Relaxed point defects in Co6AlSi (P4/mmm)

Each is one defect in a periodic cell, named by the atoms that it adds and removes. Nearby atoms may have rearranged, and its site needn't be the most stable one. Unless it was free, the lattice is the bulk crystal's, which may come from another functional.

One interstitial H atom (Al4Co24HSi4, net moment 35.9 μB), relaxed in r2SCAN with the lattice free:
33
Lattice="7.9402 0 0 7.9402 7.94 0 -19.8504 -19.85 5.6204" pbc="T T T"
Co 0.015 -0.005 0.009
Co 3.96 -0.005 0.009
Si 5.957 1.983 0.046
Si 5.957 5.952 0
Co 1.987 -3.94 1.287
Co 1.987 -0.027 1.34
Co -1.983 -3.964 1.361
Co 0.009 -1.992 1.359
Co 3.966 -1.992 1.359
Co 5.957 -0.014 1.368
Co 3.972 1.985 1.351
Co 7.943 1.985 1.351
Co -5.953 -9.872 2.809
Al -7.931 -7.934 2.809
Al -3.975 -7.934 2.809
Co -5.953 -6.054 2.809
Co -1.983 -5.959 2.809
H 1.987 -4.408 2.809
Al -3.949 -3.972 2.809
Al -0.016 -3.972 2.809
Co -1.983 -1.983 2.809
Co -1.983 -7.954 4.25
Co -11.909 -13.895 4.267
Co -7.937 -13.895 4.267
Co -9.923 -11.904 4.256
Co -5.953 -11.88 4.331
Co -7.931 -9.932 4.259
Co -3.975 -9.932 4.259
Co -5.953 -7.967 4.278
Si -17.863 -17.868 5.618
Co -15.866 -15.885 5.609
Co -11.92 -15.885 5.609
Si -9.923 -13.897 5.572

Cu in place of one Co atom (Al8Co47CuSi8, net moment 70.5 μB), relaxed in r2SCAN:
64
Lattice="0 7.908 -5.6139 7.908 0 -5.6139 0 -7.908 -5.6139" pbc="T T T"
Co 5.936 -1.974 -14.034
Al 3.96 -0.002 -14.033
Co 5.948 1.979 -14.033
Co 5.93 -3.945 -12.586
Co 3.957 -1.982 -12.595
Co 7.905 -1.97 -12.586
Co 1.98 -0.003 -12.598
Co 5.943 0.003 -12.596
Co 3.963 1.982 -12.599
Co 5.94 3.955 -12.597
Co 7.874 1.978 -12.542
Co 3.961 -3.949 -11.215
Si 1.981 -1.976 -11.208
Si 5.935 -1.975 -11.226
Co 3.962 0.001 -11.245
Si 1.98 1.979 -11.223
Si 5.936 1.979 -11.208
Si 5.934 5.933 -11.226
Co 7.874 -5.93 -9.911
Co 5.94 -3.954 -9.856
Co 3.963 -1.967 -9.867
Co 1.982 -0.028 -9.919
Co 5.928 -0.004 -9.867
Co 3.988 1.979 -9.919
Co 5.93 3.962 -9.866
Co 7.906 5.938 -9.866
Co 1.982 -5.929 -8.42
Al 3.951 -3.936 -8.419
Co 1.979 -1.963 -8.419
Co 5.934 -1.976 -8.42
Al 0.046 0.023 -8.419
Al 3.933 0.037 -8.419
Al 7.902 0.004 -8.419
Cu 1.981 1.979 -8.42
Co 5.924 1.978 -8.419
Al 0.037 3.926 -8.419
Al 3.933 3.92 -8.419
Al 7.903 3.956 -8.419
Co 1.979 5.921 -8.419
Co 0.005 -5.928 -6.978
Co 1.979 -3.953 -6.978
Co 3.964 -1.967 -6.971
Co 5.928 -0.005 -6.971
Co 0.004 5.928 -6.981
Co 1.982 -0.028 -6.92
Co 3.987 1.979 -6.92
Co 1.981 3.993 -6.927
Co 0.001 -3.949 -5.617
Co 3.961 -3.949 -5.623
Si 1.981 -1.977 -5.632
Co 0.001 -0.001 -5.601
Co 3.962 0.001 -5.594
Si 1.98 1.979 -5.615
Si 5.936 1.979 -5.632
Co 0.001 3.959 -5.608
Co 1.982 -3.915 -4.298
Co 0.005 -1.98 -4.244
Co 3.957 -1.982 -4.244
Co 1.98 -0.004 -4.241
Co 5.943 0.004 -4.243
Co 0.004 1.98 -4.247
Co 3.964 1.981 -4.24
Co 1.979 3.956 -4.247
Co 0.001 -0.001 -0.01

Cu in place of one Al atom (Al7Co48CuSi8, net moment 74.2 μB), relaxed in r2SCAN:
64
Lattice="0 7.908 -5.6139 7.908 0 -5.6139 0 -7.908 -5.6139" pbc="T T T"
Co 5.962 -1.948 -14.034
Co 5.956 1.958 -14.033
Co 5.935 -3.945 -12.591
Co 3.965 -1.974 -12.591
Co 1.973 0 -12.578
Co 5.927 -0.001 -12.587
Co 3.965 1.982 -12.586
Co 5.932 3.949 -12.585
Si 5.927 -1.983 -11.197
Co 0.004 0.002 -11.187
Co 3.958 0.002 -11.226
Si 5.928 1.986 -11.211
Co 3.958 3.956 -11.22
Co 5.932 -3.959 -9.867
Co 3.951 -1.977 -9.867
Co 1.989 0.005 -9.866
Co 5.943 0.004 -9.874
Co 3.951 1.979 -9.862
Co 5.935 3.963 -9.862
Co 1.982 -5.928 -8.419
Al 3.958 -3.952 -8.419
Al 7.904 -3.935 -8.419
Co 1.96 -1.954 -8.419
Co 5.934 -1.976 -8.419
Cu 0.004 0.002 -8.419
Al 3.974 -0.006 -8.419
Co 1.954 1.953 -8.419
Co 5.933 1.981 -8.419
Al 3.958 3.957 -8.419
Co 1.983 5.931 -8.419
Co 0.002 -5.937 -6.964
Co 1.983 -3.945 -6.972
Co 0.001 -1.983 -6.973
Co 3.951 -1.977 -6.972
Co 1.989 0.005 -6.973
Co 5.943 0.004 -6.964
Co 0.006 1.987 -6.973
Co 3.951 1.979 -6.977
Co 1.981 3.949 -6.977
Co 0.006 5.942 -6.964
Co 0.004 0.002 -5.651
Si 1.989 -5.921 -5.642
Co 0.004 -3.952 -5.612
Si 1.988 -1.982 -5.597
Si 5.927 -1.983 -5.642
Co 3.958 0.002 -5.612
Si 1.988 1.987 -5.583
Si 5.928 1.987 -5.628
Co 0.004 3.956 -5.612
Co 3.958 3.956 -5.618
Si 1.988 5.926 -5.628
Co 0.007 -5.921 -4.252
Co 0.006 -1.966 -4.26
Co 1.973 0 -4.261
Co 5.928 0 -4.251
Co 0.002 1.971 -4.261
Co 3.965 1.981 -4.253
Co 1.983 3.963 -4.253
Co 0.002 5.926 -4.252
Co 1.98 -3.959 -4.248
Co 3.964 -1.974 -4.248
Al 0.004 0.002 -2.806
Al 3.941 0.01 -2.805
Al 0.012 3.94 -2.805

Cu in place of one Si atom (Al8Co48CuSi7, net moment 74.4 μB), relaxed in r2SCAN:
64
Lattice="0 7.908 -5.6139 7.908 0 -5.6139 0 -7.908 -5.6139" pbc="T T T"
Co 5.934 -1.976 -14.035
Al 7.895 -0.015 -14.024
Co 5.937 1.978 -14.036
Co 5.94 -3.948 -12.574
Co 3.961 -1.971 -12.575
Co 5.931 -0.001 -12.575
Co 4.006 1.977 -12.613
Co 5.93 3.959 -12.576
Co 3.956 -3.954 -11.226
Si 5.935 -1.974 -11.226
Co 0.039 0.038 -11.226
Co 3.922 0.039 -11.226
Si 5.97 1.981 -11.226
Co 3.923 3.922 -11.226
Si 5.934 5.932 -11.226
Co 5.94 -3.948 -9.878
Co 3.962 -1.97 -9.878
Co 5.931 -0.001 -9.878
Co 5.93 3.958 -9.876
Co 7.867 -5.927 -9.841
Co 1.982 -0.043 -9.842
Co 4.005 1.977 -9.84
Co 1.981 1.979 -8.482
Co 1.981 -5.929 -8.356
Al 3.976 -3.934 -8.428
Al 7.9 -3.939 -8.407
Co 1.979 -1.973 -8.423
Co 5.934 -1.975 -8.418
Al 3.971 -0.01 -8.408
Al 7.895 -0.015 -8.428
Co 5.936 1.978 -8.417
Al 3.975 3.973 -8.41
Al 7.9 3.969 -8.432
Co 1.979 5.934 -8.417
Al 3.971 7.898 -8.431
Co 1.978 -3.904 -6.999
Co 0 -1.979 -6.96
Co 3.96 -1.98 -6.962
Co 1.98 0.016 -6.974
Co 5.94 -0.001 -6.962
Co 0.017 1.978 -6.974
Co 3.944 1.98 -6.974
Co 7.866 1.982 -6.998
Co 1.982 3.943 -6.973
Co 0 5.938 -6.962
Co 1.983 7.864 -6.997
Cu 1.983 -5.926 -5.614
Co 0.042 -3.989 -5.613
Si 1.983 -1.939 -5.612
Co 0.006 0.004 -5.612
Co 3.956 0.002 -5.612
Si 1.981 1.979 -5.612
Si 5.897 1.977 -5.612
Co 0.004 3.955 -5.612
Si 1.979 5.897 -5.612
Co 0 -1.98 -4.264
Co 3.96 -1.98 -4.263
Co 1.98 0.016 -4.251
Co 5.94 -0.002 -4.263
Co 0.017 1.978 -4.251
Co 3.944 1.98 -4.251
Co 1.982 3.943 -4.252
Co 0 5.938 -4.263
Co 1.978 -3.905 -4.226

Ir in place of one Co atom (Al8Co47IrSi8, net moment 71.8 μB), relaxed in r2SCAN:
64
Lattice="0 7.908 -5.6139 7.908 0 -5.6139 0 -7.908 -5.6139" pbc="T T T"
Co 5.873 1.975 -13.953
Co 5.931 -3.949 -12.592
Co 3.958 -1.974 -12.585
Co 1.985 -0.001 -12.591
Co 5.931 -0.007 -12.578
Co 3.946 1.98 -12.58
Co 5.931 3.965 -12.577
Co 3.961 -3.948 -11.224
Si 1.984 -1.972 -11.225
Si 5.932 -1.979 -11.222
Co 3.956 -0.001 -11.224
Si 5.935 1.98 -11.223
Co 5.935 -3.952 -9.87
Co 3.958 -1.974 -9.867
Co 1.981 0.002 -9.87
Co 5.934 0.003 -9.868
Co 3.958 1.98 -9.868
Co 5.933 3.957 -9.868
Al 3.958 -7.902 -8.422
Al 3.958 -3.944 -8.422
Co 1.984 -1.975 -8.424
Co 5.931 -1.975 -8.424
Al 0.005 -0.027 -8.407
Al 3.959 0.006 -8.422
Co 5.938 1.979 -8.423
Al 3.956 3.964 -8.422
Co 5.931 5.934 -8.424
Co 2.043 1.975 -8.338
Co 0.004 -5.93 -6.978
Co 1.985 -3.949 -6.978
Co 0.004 -1.958 -6.985
Co 3.958 -1.974 -6.971
Co 1.985 -0.007 -6.964
Co 5.931 -0.001 -6.977
Co 0.004 1.98 -6.973
Co 3.97 1.98 -6.966
Co 1.985 3.964 -6.964
Co 0.004 5.916 -6.984
Co 0.004 -3.858 -5.657
Co 0.004 7.818 -5.658
Si 2.01 -5.929 -5.639
Co 3.954 -3.948 -5.61
Si 1.984 -1.979 -5.608
Si 5.932 -1.972 -5.611
Co 0.004 0.011 -5.611
Co 3.96 -0.001 -5.61
Si 1.981 1.98 -5.609
Si 5.906 1.979 -5.639
Co 0.004 3.949 -5.611
Ir 0.004 -5.929 -4.26
Co 1.98 -3.953 -4.256
Co 0.004 -1.963 -4.252
Co 3.958 -1.974 -4.253
Co 1.982 0.002 -4.254
Co 5.934 0.001 -4.256
Co 0.003 1.979 -4.253
Co 3.957 1.98 -4.254
Co 1.982 3.957 -4.254
Co 0.004 5.921 -4.252
Al 0.003 -3.93 -2.792
Co 1.985 -1.975 -2.811
Al 0.005 0.001 -2.806
Co 1.978 1.98 -2.81
Al 0.004 3.946 -2.806

Ir in place of one Al atom (Al7Co48IrSi8, net moment 75.6 μB), relaxed in r2SCAN:
64
Lattice="0 7.908 -5.6139 7.908 0 -5.6139 0 -7.908 -5.6139" pbc="T T T"
Co 5.936 -1.973 -14.035
Co 5.936 1.973 -14.035
Co 5.931 -3.949 -12.588
Co 3.96 -1.977 -12.588
Co 1.973 0 -12.584
Co 5.909 0 -12.572
Co 3.96 1.977 -12.588
Co 5.931 3.949 -12.588
Si 5.919 -1.989 -11.205
Co 0 0 -11.218
Co 3.954 0 -11.228
Si 5.919 1.989 -11.205
Co 5.931 -3.96 -9.868
Co 3.949 -1.977 -9.868
Co 1.999 0 -9.884
Co 5.935 0 -9.872
Co 3.949 1.977 -9.868
Co 5.931 3.96 -9.868
Co 1.979 -5.929 -8.421
Al 3.954 -3.954 -8.421
Co 1.973 -1.973 -8.421
Co 5.929 -1.979 -8.421
Ir 0 0 -8.421
Al 3.974 0 -8.421
Co 1.973 1.973 -8.421
Co 5.929 1.979 -8.421
Al 3.954 3.954 -8.421
Co 1.979 5.929 -8.421
Co 0 -5.935 -6.97
Co 1.977 -3.949 -6.974
Co 0 -1.999 -6.958
Co 3.949 -1.977 -6.974
Co 1.999 0 -6.958
Co 5.935 0 -6.97
Co 0 1.999 -6.958
Co 3.949 1.977 -6.974
Co 1.977 3.949 -6.974
Co 0 5.935 -6.97
Si 1.989 -5.919 -5.637
Co 0 -3.954 -5.614
Co 3.954 -3.954 -5.614
Si 1.989 -1.989 -5.591
Si 5.919 -1.989 -5.637
Co 0 0 -5.623
Co 3.954 0 -5.614
Si 1.989 1.989 -5.591
Si 5.919 1.989 -5.637
Co 0 3.954 -5.614
Co 3.954 3.954 -5.614
Si 1.989 5.919 -5.637
Co 0 -5.909 -4.27
Co 1.977 -3.96 -4.254
Co 0 -1.973 -4.258
Co 3.96 -1.977 -4.254
Co 1.973 0 -4.258
Co 5.909 0 -4.27
Co 0 1.973 -4.258
Co 3.96 1.977 -4.254
Co 1.977 3.96 -4.254
Co 0 5.909 -4.27
Al 0 -3.935 -2.807
Al 0 0 -2.807
Al 3.935 0 -2.807
Al 0 3.935 -2.807

Ir in place of one Si atom (Al8Co48IrSi7, net moment 75.7 μB), relaxed in r2SCAN:
64
Lattice="0 7.908 -5.6139 7.908 0 -5.6139 0 -7.908 -5.6139" pbc="T T T"
Co 5.935 -1.975 -14.031
Al 7.884 -0.015 -14.019
Co 5.935 1.979 -14.033
Co 5.939 -3.949 -12.574
Co 3.963 -1.973 -12.572
Co 5.931 -0.001 -12.574
Co 4.031 1.978 -12.635
Co 5.932 3.963 -12.573
Co 3.958 -3.954 -11.226
Si 5.935 -1.975 -11.226
Co 0.037 0.034 -11.226
Co 3.926 0.035 -11.226
Ir 1.981 1.979 -11.226
Si 5.974 1.981 -11.226
Co 3.925 3.925 -11.226
Si 5.935 5.933 -11.226
Co 5.939 -3.949 -9.879
Co 3.963 -1.973 -9.881
Co 5.931 -0.001 -9.879
Co 5.932 3.963 -9.879
Co 7.839 -5.927 -9.817
Co 1.978 -0.071 -9.817
Co 4.031 1.978 -9.817
Co 1.981 1.979 -8.453
Co 1.981 -5.929 -8.386
Al 3.986 -3.934 -8.434
Al 7.898 -3.929 -8.405
Co 1.981 -1.975 -8.419
Co 5.935 -1.975 -8.422
Al 3.972 -0.02 -8.405
Al 7.884 -0.016 -8.434
Co 5.935 1.979 -8.419
Al 3.986 3.974 -8.405
Al 7.898 3.979 -8.434
Co 1.981 5.933 -8.419
Al 3.972 7.888 -8.434
Co 1.983 -3.878 -7.022
Co -0.001 -1.977 -6.958
Co 3.962 -1.98 -6.962
Co 1.98 0.014 -6.971
Co 5.938 -0.004 -6.959
Co 0.016 1.98 -6.971
Co 3.946 1.978 -6.971
Co 7.839 1.981 -7.022
Co 1.982 3.944 -6.971
Co -0.001 5.938 -6.961
Co 1.978 7.837 -7.022
Co 0.036 -3.985 -5.612
Si 1.982 -1.936 -5.612
Co 0.003 0.005 -5.612
Co 3.956 0.001 -5.613
Si 1.981 1.979 -5.612
Si 5.896 1.977 -5.613
Co 0.006 3.958 -5.612
Si 1.98 5.894 -5.612
Co -0.001 -1.977 -4.267
Co 3.962 -1.98 -4.263
Co 1.98 0.014 -4.254
Co 5.938 -0.005 -4.266
Co 0.016 1.98 -4.254
Co 3.946 1.978 -4.254
Co 1.982 3.944 -4.254
Co -0.001 5.938 -4.263
Co 1.984 -3.878 -4.203

Ag in place of one Co atom (AgAl8Co47Si8, net moment 70.2 μB), relaxed in r2SCAN:
64
Lattice="0 7.908 -5.6139 7.908 0 -5.6139 0 -7.908 -5.6139" pbc="T T T"
Al 7.902 -3.945 -14.033
Co 5.936 -1.974 -14.033
Al 3.965 -0.008 -14.033
Co 5.952 1.978 -14.033
Co 7.903 -5.928 -12.608
Co 5.929 -3.947 -12.591
Co 3.963 -1.981 -12.591
Co 7.905 -1.967 -12.589
Co 1.982 -0.007 -12.608
Co 5.943 -0.004 -12.589
Co 3.967 1.98 -12.608
Co 5.941 3.962 -12.591
Co 7.905 5.926 -12.59
Co 7.846 1.978 -12.497
Si 5.934 -5.928 -11.224
Co 3.966 -3.944 -11.206
Co 7.903 -3.943 -11.249
Si 1.982 -1.976 -11.222
Si 5.933 -1.976 -11.226
Co 3.967 -0.006 -11.249
Co 7.904 -0.006 -11.201
Si 5.934 1.98 -11.229
Co 7.904 3.965 -11.204
Si 5.933 5.932 -11.226
Co 7.846 -5.93 -9.956
Co 1.98 -0.063 -9.956
Co 4.025 1.978 -9.955
Co 5.941 -3.946 -9.862
Co 3.964 -1.969 -9.862
Co 7.906 -1.982 -9.862
Co 5.928 -0.004 -9.863
Co 5.929 3.961 -9.861
Co 7.905 5.941 -9.863
Co 7.903 1.98 -9.845
Co 1.982 -5.928 -8.419
Al 3.966 -3.943 -8.419
Co 1.979 -1.958 -8.419
Co 5.935 -1.975 -8.419
Al 0.022 0.02 -8.419
Al 3.943 0.022 -8.419
Al 7.904 -0.006 -8.419
Ag 1.981 1.98 -8.42
Co 5.92 1.977 -8.419
Al 0.024 3.941 -8.419
Al 3.94 3.939 -8.419
Co 1.979 5.918 -8.419
Co 1.981 -3.943 -6.994
Co 3.964 -1.969 -6.977
Co 5.928 -0.005 -6.976
Co 1.98 -0.064 -6.883
Co 4.025 1.978 -6.884
Co 1.98 4.024 -6.884
Si 1.981 -5.929 -5.66
Co 3.966 -3.943 -5.633
Si 1.982 -1.976 -5.616
Co 3.967 -0.006 -5.59
Co 7.904 -0.006 -5.637
Si 1.981 1.979 -5.565
Co 1.98 -3.884 -4.341
Co 3.963 -1.981 -4.247
Co 1.981 -0.007 -4.231
Co 5.943 -0.004 -4.249
Co 3.967 1.98 -4.231
Co 1.981 3.965 -4.231

Ag in place of one Al atom (AgAl7Co48Si8, net moment 73.9 μB), relaxed in r2SCAN:
64
Lattice="0 7.908 -5.6139 7.908 0 -5.6139 0 -7.908 -5.6139" pbc="T T T"
Co 5.951 -1.965 -14.033
Co 5.951 1.967 -14.033
Co 5.931 -3.944 -12.59
Co 3.965 -1.98 -12.591
Co 1.975 0.002 -12.591
Co 3.964 1.985 -12.59
Co 5.931 3.948 -12.59
Co 7.907 -2.027 -12.541
Co 5.882 0.001 -12.546
Co 3.96 -3.951 -11.227
Si 5.924 -1.986 -11.184
Co 0.003 0.002 -11.214
Co 3.96 0.002 -11.231
Si 5.924 1.99 -11.187
Co 3.96 3.957 -11.226
Co 5.931 -3.96 -9.863
Co 3.954 -1.977 -9.867
Co 2.033 0.002 -9.917
Co 5.94 0.003 -9.863
Co 3.955 1.982 -9.868
Co 5.931 3.964 -9.862
Co 7.907 5.881 -9.911
Co 1.984 -5.926 -8.419
Al 0.016 -3.968 -8.419
Al 3.956 -3.946 -8.419
Co 1.971 -1.965 -8.419
Co 5.932 -1.978 -8.419
Ag 0.008 0.004 -8.419
Al 3.962 0.003 -8.419
Co 1.972 1.97 -8.419
Co 5.932 1.983 -8.419
Al 3.955 3.95 -8.419
Co 1.985 5.931 -8.419
Co 0.004 -5.935 -6.977
Co 1.985 -3.949 -6.971
Co 3.954 -1.977 -6.972
Co 5.94 0.003 -6.976
Co 3.955 1.982 -6.971
Co 1.984 3.954 -6.971
Co 0.004 5.938 -6.977
Co 2.033 0.002 -6.922
Co 0 2.032 -6.925
Si 5.924 -1.986 -5.654
Si 5.924 1.99 -5.652
Si 1.992 -5.918 -5.636
Co 0.002 -3.951 -5.613
Si 1.991 -1.985 -5.587
Co 0.003 0.002 -5.625
Co 3.96 0.002 -5.607
Si 1.992 1.99 -5.589
Co 0.002 3.957 -5.611
Si 1.991 5.923 -5.638
Co 0 -5.876 -4.3
Co 1.984 -3.954 -4.254
Co 5.882 0.001 -4.293
Co 1.985 3.959 -4.254
Co 0.004 -1.97 -4.248
Co 3.965 -1.98 -4.248
Co 1.975 0.002 -4.248
Co 0.004 1.974 -4.248
Co 3.964 1.985 -4.249
Al 0.015 -3.937 -2.806
Al 0 0.002 -2.806
Al 3.932 0.004 -2.806

Ag in place of one Si atom (AgAl8Co48Si7, net moment 74.1 μB), relaxed in r2SCAN:
64
Lattice="0 7.908 -5.6139 7.908 0 -5.6139 0 -7.908 -5.6139" pbc="T T T"
Al 7.897 -3.926 -14.044
Co 5.935 -1.975 -14.036
Al 7.892 -0.009 -14.023
Co 5.935 1.979 -14.033
Co 5.935 -3.944 -12.578
Co 3.967 -1.978 -12.575
Co 7.903 -1.972 -12.575
Co 5.935 -0.005 -12.578
Co 4.064 1.976 -12.64
Co 5.938 3.963 -12.574
Co 7.906 5.933 -12.576
Co 3.958 -3.955 -11.226
Si 5.935 -1.975 -11.226
Co 0.026 0.023 -11.226
Co 3.939 0.024 -11.226
Ag 1.981 1.979 -11.226
Si 5.986 1.978 -11.226
Si 5.935 5.933 -11.226
Co 5.935 -3.944 -9.875
Co 3.967 -1.978 -9.878
Co 7.903 -1.972 -9.878
Co 5.935 -0.005 -9.875
Co 5.938 3.963 -9.879
Co 7.906 5.933 -9.877
Co 7.806 -5.925 -9.813
Co 1.979 -0.104 -9.813
Co 4.064 1.976 -9.813
Co 1.981 1.979 -8.465
Co 1.981 -5.929 -8.374
Al 3.978 -3.941 -8.43
Al 7.897 -3.926 -8.409
Co 1.981 -1.975 -8.419
Co 5.935 -1.975 -8.417
Al 3.973 -0.023 -8.409
Al 7.892 -0.009 -8.43
Co 5.935 1.979 -8.419
Al 3.978 3.967 -8.409
Co 1.981 5.933 -8.419
Al 3.974 7.885 -8.43
Co 1.983 -3.846 -7.026
Co 3.964 -1.975 -6.962
Co 1.98 0.018 -6.973
Co 5.932 -0.005 -6.96
Co 0.02 1.981 -6.973
Co 3.942 1.978 -6.973
Co 7.806 1.983 -7.026
Co 1.982 3.94 -6.973
Co 1.979 7.804 -7.026
Co 0.023 -3.974 -5.612
Co 3.936 -3.972 -5.612
Si 1.979 -1.924 -5.612
Co 0.004 0.006 -5.612
Co 3.953 0.003 -5.612
Si 1.981 1.979 -5.612
Si 5.884 1.981 -5.612
Co 0.009 3.955 -5.612
Si 1.983 5.883 -5.612
Co 3.964 -1.975 -4.263
Co 1.98 0.018 -4.252
Co 5.932 -0.005 -4.265
Co 0.02 1.981 -4.252
Co 3.942 1.978 -4.252
Co 1.982 3.94 -4.252
Co 1.983 -3.846 -4.199

Ta in place of one Co atom (Al8Co47Si8Ta, net moment 70.6 μB), relaxed in r2SCAN:
64
Lattice="0 7.908 -5.6139 7.908 0 -5.6139 0 -7.908 -5.6139" pbc="T T T"
Co 5.935 -1.975 -14.033
Al 7.883 -0.034 -14.033
Co 5.942 -3.949 -12.581
Co 3.96 -1.967 -12.58
Co 1.981 0.006 -12.584
Co 5.927 0 -12.581
Co 3.955 1.98 -12.584
Co 7.869 1.978 -12.573
Co 5.927 3.958 -12.58
Si 5.935 -5.929 -11.226
Co 3.961 -3.948 -11.225
Si 1.981 -1.975 -11.226
Si 5.935 -1.975 -11.226
Co 3.962 -0.001 -11.228
Si 5.935 1.979 -11.226
Co 3.961 3.96 -11.227
Si 5.935 5.933 -11.226
Co 7.869 -5.93 -9.88
Co 5.927 -3.95 -9.873
Co 3.96 -1.982 -9.872
Co 1.982 -0.041 -9.88
Co 5.943 0 -9.872
Co 4.001 1.98 -9.879
Co 5.942 3.959 -9.872
Al 3.958 -7.898 -8.419
Co 1.981 -5.929 -8.419
Co 5.916 -5.929 -8.419
Al 3.95 -3.952 -8.419
Al 7.875 -3.923 -8.419
Co 1.981 -1.994 -8.419
Co 5.935 -1.975 -8.419
Al 3.994 -0.027 -8.419
Ta 1.981 1.979 -8.419
Co 5.954 1.979 -8.419
Al 3.987 3.993 -8.419
Co 0.007 -5.929 -6.97
Co 1.981 -3.955 -6.97
Co 0.002 -1.983 -6.966
Co 3.96 -1.982 -6.967
Co 1.982 -0.041 -6.959
Co 5.943 0 -6.966
Co 4.001 1.98 -6.959
Co 1.98 3.999 -6.959
Co 0.002 5.941 -6.967
Si 1.981 -5.929 -5.628
Co 0 -3.949 -5.614
Si 1.981 -1.975 -5.613
Co 0.001 -0.001 -5.611
Co 3.962 -0.001 -5.611
Si 1.981 1.979 -5.597
Co 0 3.959 -5.611
Co 0.001 7.907 -5.614
Co 1.98 -3.909 -4.266
Co 0.002 -1.967 -4.258
Co 3.96 -1.967 -4.259
Co 1.981 0.006 -4.254
Co 5.927 0 -4.258
Co 0.007 1.979 -4.254
Co 3.955 1.98 -4.255
Co 1.981 3.953 -4.255
Co 0.002 5.925 -4.259
Co 1.981 -1.956 -2.806
Al 0.012 0.002 -2.806
Al 0.004 3.949 -2.806

Ta in place of one Al atom (Al7Co48Si8Ta, net moment 71.1 μB), relaxed in r2SCAN:
64
Lattice="0 7.908 -5.6139 7.908 0 -5.6139 0 -7.908 -5.6139" pbc="T T T"
Al 3.989 0.003 -14.033
Co 5.936 -3.954 -12.58
Co 3.956 -1.974 -12.58
Co 1.991 0.002 -12.6
Co 3.955 1.978 -12.58
Co 5.936 3.959 -12.58
Co 5.922 0.002 -12.54
Co 3.958 -3.952 -11.226
Si 5.93 -1.979 -11.219
Co 3.958 0.002 -11.226
Si 5.931 1.984 -11.219
Co 3.958 3.956 -11.226
Co 5.936 -3.95 -9.873
Co 3.96 -1.974 -9.873
Co 1.994 0.002 -9.913
Co 5.925 0.002 -9.853
Co 3.96 1.978 -9.872
Co 5.936 3.954 -9.872
Co 1.983 -5.926 -8.419
Co 5.924 -5.918 -8.419
Al 3.958 -3.952 -8.419
Al 0.004 -3.92 -8.419
Co 1.992 -1.986 -8.42
Co 5.933 -1.977 -8.419
Ta 0.004 0.002 -8.419
Al 3.926 0.002 -8.419
Co 1.992 1.991 -8.42
Co 5.933 1.981 -8.419
Al 0.004 3.925 -8.419
Al 3.958 3.956 -8.419
Co 1.983 5.931 -8.419
Co 5.923 5.922 -8.419
Co 0.004 -5.919 -6.986
Co 1.98 -3.954 -6.966
Co 3.96 -1.974 -6.966
Co 5.925 0.002 -6.986
Co 3.96 1.978 -6.966
Co 1.98 3.959 -6.966
Co 0.004 5.923 -6.986
Co 0.004 -1.988 -6.926
Co 1.994 0.002 -6.926
Co 0.004 1.992 -6.926
Si 1.985 -5.924 -5.62
Co 0.004 -3.952 -5.612
Si 1.985 -1.979 -5.605
Si 5.93 -1.979 -5.62
Co 0.004 0.002 -5.562
Co 3.958 0.002 -5.612
Si 1.985 1.983 -5.605
Si 5.93 1.984 -5.62
Co 0.004 3.956 -5.612
Si 1.985 5.929 -5.62
Co 0.004 -5.916 -4.299
Co 1.98 -3.949 -4.259
Co 3.956 -1.974 -4.258
Co 5.922 0.002 -4.299
Co 3.955 1.978 -4.259
Co 1.98 3.954 -4.259
Co 0.004 5.921 -4.299
Co 0.004 -1.985 -4.239
Co 1.991 0.002 -4.238
Co 0.004 1.989 -4.238
Al 0.004 0.002 -2.806
Co 0.004 0.002 -0.05

Ta in place of one Si atom (Al8Co48Si7Ta, net moment 72 μB), relaxed in r2SCAN:
64
Lattice="0 7.908 -5.6139 7.908 0 -5.6139 0 -7.908 -5.6139" pbc="T T T"
Al 7.901 -0.007 -14.032
Co 5.927 -3.952 -12.585
Co 3.956 -1.981 -12.585
Co 7.906 -1.973 -12.585
Co 5.935 -0.002 -12.585
Co 4.041 1.977 -12.623
Co 5.935 3.956 -12.585
Co 7.906 5.927 -12.585
Co 7.903 -3.949 -11.228
Si 5.931 -1.977 -11.228
Co 3.959 -0.005 -11.228
Si 5.965 1.977 -11.228
Co 5.927 -3.952 -9.87
Co 3.956 -1.981 -9.87
Co 7.906 -1.973 -9.87
Co 5.935 -0.002 -9.87
Co 5.935 3.956 -9.87
Co 7.906 5.927 -9.87
Co 7.821 -5.931 -9.832
Co 1.977 -0.087 -9.832
Co 4.041 1.977 -9.832
Co 1.977 -5.931 -8.396
Co 5.931 -5.931 -8.421
Al 3.961 -3.947 -8.424
Al 7.901 -3.947 -8.418
Co 1.977 -1.977 -8.421
Co 5.931 -1.977 -8.421
Al 3.961 -0.007 -8.418
Al 7.901 -0.007 -8.424
Co 1.977 1.977 -8.446
Co 5.931 1.977 -8.421
Al 3.961 3.961 -8.418
Al 7.901 3.961 -8.424
Co 5.931 5.931 -8.421
Al 3.961 7.901 -8.424
Co 1.977 -3.867 -7.009
Co 3.956 -1.973 -6.971
Co 1.977 0.01 -6.977
Co 5.927 -0.002 -6.971
Co 0.01 1.977 -6.977
Co 3.944 1.977 -6.977
Co 7.821 1.977 -7.009
Co 1.977 3.944 -6.977
Co 1.977 7.821 -7.009
Ta 1.977 -5.931 -5.614
Co 3.959 -3.949 -5.614
Si 5.931 -1.977 -5.614
Si 1.977 -1.943 -5.614
Co 0.002 0.002 -5.614
Co 3.952 0.002 -5.614
Co 7.903 -0.005 -5.614
Si 1.977 1.977 -5.614
Si 5.897 1.977 -5.614
Co 0.002 3.952 -5.614
Co 3.952 3.952 -5.614
Si 1.977 5.897 -5.614
Co 3.956 -1.973 -4.257
Co 1.977 0.01 -4.251
Co 5.927 -0.002 -4.257
Co 0.01 1.977 -4.251
Co 3.944 1.977 -4.251
Co 1.977 3.944 -4.251
Co 1.977 -3.867 -4.219
Co 1.977 -1.977 -2.807
